Relaxed surfaces of Tm6GaSb2 (P-62m)

Miller indices refer to the conventional cell with roughly a = 8.2 Å, c = 4.0 Å. A slab's termination, or an adsorbate's site, needn't be the most stable one. Unless it was free, the lattice is the bulk crystal's, which may come from another functional.

A (0001) slab (3 Ga, 6 Sb and 18 Tm atoms, net moment 5.2 μB), relaxed in r2SCAN with the first 9 atoms held:
27
Lattice="8.0309 0 0 -4.0155 6.955 0 0 0 25.8556" pbc="T T F"
Ga 0 0 11.872
Tm 3.248 0 11.872
Tm -1.624 2.813 11.872
Tm 2.391 4.142 11.872
Tm 6.076 0 13.983
Tm 0.978 1.693 13.983
Sb 4.015 2.318 13.983
Sb 0 4.637 13.983
Tm -3.038 5.262 13.983
Ga 0 0 7.652
Tm 3.02 0 7.896
Tm -1.51 2.616 7.896
Tm 2.505 4.339 7.896
Sb 4.015 2.318 9.671
Sb 0 4.637 9.671
Tm 6.092 0 9.857
Tm 0.969 1.679 9.857
Tm -3.046 5.276 9.857
Tm 3.201 0 16.045
Tm -1.6 2.772 16.045
Tm 2.415 4.183 16.045
Ga 0 0 16.23
Sb 4.015 2.318 18.121
Sb 0 4.637 18.121
Tm 5.925 0 18.225
Tm 1.053 1.824 18.225
Tm -2.962 5.131 18.225

A (20-21) slab (4 Ga, 8 Sb and 24 Tm atoms, net moment 15.3 μB), relaxed in r2SCAN with the first 15 atoms held:
36
Lattice="8.0309 0 0 4.0155 10.9399 0 0 0 25.2079" pbc="T T F"
Tm 9.008 3.812 10.812
Tm 3.248 6.518 10.847
Ga 8.031 6.518 10.847
Tm 9.008 9.224 10.882
Sb 4.015 3.415 11.295
Tm 2.391 0.626 11.36
Tm 6.076 8.148 12.189
Tm 6.407 4.73 13.019
Sb 8.031 1.941 13.084
Tm 9.008 7.071 13.496
Ga 8.031 9.777 13.531
Tm 11.279 9.777 13.531
Tm 4.993 1.544 13.567
Tm 2.391 3.885 14.044
Sb 4.015 6.674 13.979
Sb 4.009 6.227 7.736
Tm 10.547 8.982 7.872
Tm 1.011 0.413 8.012
Ga 8.232 3.072 8.234
Tm 9.039 5.963 8.174
Tm 3.257 3.159 8.378
Sb 3.999 0.043 8.519
Tm 6.348 8.231 8.704
Tm 6.141 4.852 9.437
Tm 6.391 1.461 10.163
Sb 4.04 9.653 10.435
Tm 2.099 0.524 15.032
Tm 6.366 8.024 15.664
Sb 7.972 5.235 15.834
Tm 7.263 2.044 16.011
Ga 4.271 2.159 16.245
Tm 9.039 10.24 16.196
Tm 4.949 4.855 16.31
Tm 10.498 7.117 16.57
Sb 3.994 9.93 16.631
Tm 2.064 3.56 17.321
